Relaxed structures: Fm-3m ZrO2(111) on R-3m GeSb2Te4(0001)

4 cells of ZrO2(111) on 3 of GeSb2Te4(0001), with [1-10] along [10-10]; the film is strained by +2.7% and +2.7% in the plane and −2.6% along its normal. The learned potential PET-MAD placed the film on the substrate, for up to three pairs of terminations. DFT then relaxed up to 6 Å on each side of the interface, with the rest of the substrate held and the rest of the film rigid, and the same atoms of each slab alone.

The strained slab of Fm-3m ZrO2(111) alone (56 O and 28 Zr atoms), relaxed in r2SCAN+rVV10:
84
Lattice="0 7.3783 0 -6.3898 -3.6891 0 0 0 32" pbc="T T F"
O -0.377 6.527 6.587
O -3.267 0.66 6.941
O -0.236 2.448 6.944
O -3.002 4.22 6.894
Zr -2.27 2.432 7.509
Zr -5.673 -3.162 7.646
Zr -2.134 6.076 7.584
Zr -5.302 0.418 7.732
O -4.382 -1.339 8.213
O -4.65 2.421 8.271
O -0.865 4.585 8.396
O -1.145 0.534 8.48
O -2.318 2.58 9.547
O -5.355 -3.068 9.814
O -2.345 -1.301 9.764
O -5.254 0.468 9.832
Zr -4.321 -1.337 10.434
Zr -4.33 2.434 10.421
Zr -1.161 0.571 10.53
Zr -1.185 4.277 10.453
O -0.217 2.418 11.135
O -0.112 6.112 11.094
O -3.177 0.69 11.174
O -3.237 4.213 11.204
O -4.34 -1.261 12.63
O -1.146 0.583 12.63
O -4.34 2.428 12.63
O -1.146 4.272 12.63
Zr -3.275 0.584 13.325
Zr -0.08 2.429 13.325
Zr -3.275 4.273 13.325
Zr -0.08 6.118 13.325
O -5.405 -3.106 14.02
O -2.211 -1.262 14.02
O -5.405 0.583 14.02
O -2.211 2.427 14.02
O -3.275 0.583 15.489
O -0.081 2.428 15.489
O -3.275 4.272 15.489
O -0.081 6.117 15.489
Zr -5.405 -3.105 16.183
Zr -2.21 -1.261 16.183
Zr -5.405 0.584 16.183
Zr -2.21 2.429 16.183
O -4.34 -1.262 16.879
O -1.146 0.583 16.879
O -4.34 2.427 16.879
O -1.146 4.272 16.879
O -5.405 -3.106 18.347
O -2.211 -1.261 18.347
O -5.405 0.583 18.347
O -2.211 2.428 18.347
Zr -4.34 -1.261 19.042
Zr -1.145 0.584 19.042
Zr -4.34 2.428 19.042
Zr -1.145 4.273 19.042
O -3.276 0.583 19.737
O -0.081 2.427 19.737
O -3.276 4.272 19.737
O -0.081 6.117 19.737
O -4.34 -1.263 21.21
O -1.145 0.582 21.21
O -4.34 2.426 21.21
O -1.145 4.271 21.21
Zr -3.285 0.585 21.9
Zr -0.091 2.429 21.9
Zr -3.285 4.274 21.9
Zr -0.091 6.118 21.9
O -5.405 -3.107 22.607
O -2.21 -1.263 22.607
O -5.405 0.582 22.607
O -2.21 2.426 22.607
O -3.276 0.582 24.007
O -0.081 2.427 24.007
O -3.276 4.271 24.007
O -0.081 6.116 24.007
Zr -5.411 -3.116 24.705
Zr -2.216 -1.271 24.705
Zr -5.411 0.573 24.705
Zr -2.216 2.418 24.705
O -4.34 -1.261 25.441
O -1.145 0.583 25.441
O -4.34 2.428 25.441
O -1.145 4.273 25.441
